Relaxed surfaces of ZnGeSe3 (P2221)

Miller indices refer to the conventional cell with roughly a = 15.7 Å, b = 5.7 Å, c = 5.7 Å. A slab's termination, or an adsorbate's site, needn't be the most stable one. Unless it was free, the lattice is the bulk crystal's, which may come from another functional.

A (100) slab (8 Ge, 24 Se and 8 Zn atoms), relaxed in r2SCAN with the first 18 atoms held:
40
Lattice="8.086 0 0 0.1372 8.0848 0 0 0 29.444" pbc="T T F"
Ge 2.056 2.021 11.974
Ge 6.167 6.064 11.974
Se 8.082 1.985 13.163
Se 4.115 2.057 13.163
Se 4.108 6.027 13.163
Se 0.141 6.1 13.163
Zn 4.043 0 14.525
Zn 0.069 4.042 14.525
Zn 0 0 14.624
Zn 4.112 4.042 14.624
Se 6.029 0.036 15.974
Se 6.169 4.006 15.974
Se 2.054 4.079 15.974
Se 2.194 8.048 15.974
Zn 2.056 2.021 17.324
Zn 6.167 6.064 17.324
Zn 6.099 2.021 17.423
Zn 2.124 6.064 17.423
Se 4.272 6.317 7.947
Ge 2.543 4.593 8.023
Se 4.939 2.014 8.077
Se 7.287 1.994 8.113
Se 0.408 5.839 8.226
Ge 4.28 0.069 9.415
Ge 7.756 3.97 9.423
Se 2.115 0.188 10.446
Se 1.791 4.045 10.652
Se 5.852 4.076 10.784
Se 6.365 8.053 10.777
Se 4.099 1.688 18.634
Se 8.12 2.312 18.733
Se 4.075 5.796 18.909
Se 8.179 6.271 18.882
Ge 8.022 0.33 20.02
Ge 4.126 3.624 19.978
Se 2.084 0.414 21.162
Se 5.92 3.933 21.42
Se 6.211 0.05 21.514
Se 2.515 2.658 21.687
Ge 5.22 1.947 22.7

A (201) slab (12 Ge, 36 Se and 12 Zn atoms), relaxed in r2SCAN with the first 22 atoms held:
60
Lattice="5.6689 0 0 0 19.3225 0 0 0 27.6468" pbc="T T F"
Se 1.418 11.75 11.424
Se 4.293 1.78 11.596
Ge 0 3.673 11.977
Se 1.376 15.434 12.22
Se 4.251 5.519 12.466
Ge 2.834 17.26 12.65
Zn 0 7.519 12.708
Se 4.201 9.463 13.059
Se 1.427 19.125 13.059
Zn 0 11.407 13.41
Ge 2.834 1.667 13.469
Se 4.251 13.408 13.653
Se 1.376 3.492 13.899
Ge 0 15.254 14.142
Se 4.293 17.147 14.522
Se 1.418 7.176 14.695
Zn 2.834 9.161 15.081
Se 4.242 1.523 15.372
Se 1.468 11.184 15.372
Zn 2.834 13.207 15.664
Se 1.418 15.191 16.05
Se 4.293 5.221 16.223
Se 4.224 17.766 6.993
Se 4.425 2.273 7.246
Se 1.346 12.027 7.531
Ge 3.14 13.794 7.621
Ge 5.335 0.283 7.827
Se 4.107 6.078 8.306
Se 1.412 15.523 8.393
Zn 5.328 4.076 8.544
Ge 2.68 17.363 8.853
Se 4.25 9.967 8.996
Se 1.518 0.18 9.167
Zn 5.339 7.882 9.293
Ge 0.044 11.898 9.457
Se 4.216 13.633 9.875
Se 1.445 3.707 10.084
Zn 2.878 5.745 10.394
Se 4.182 17.441 10.691
Se 1.518 7.741 10.798
Zn 2.856 9.864 11.002
Ge 5.524 7.226 16.509
Se 1.401 18.925 16.865
Se 4.037 8.928 17.259
Ge 2.951 1.298 17.381
Zn 0.089 10.852 17.447
Se 4.301 12.842 17.622
Zn 0.065 14.76 18.106
Se 1.714 3.207 18.191
Ge 3.142 5.092 18.234
Se 4.35 16.797 18.168
Se 1.098 6.755 18.756
Ge 0.117 18.587 18.874
Se 1.64 10.265 19.139
Zn 2.446 12.456 19.121
Se 4.43 1.186 19.221
Zn 2.551 16.469 19.744
Se 4.975 5.616 19.842
Se 1.438 14.389 20.066
Se 1.385 18.292 20.766
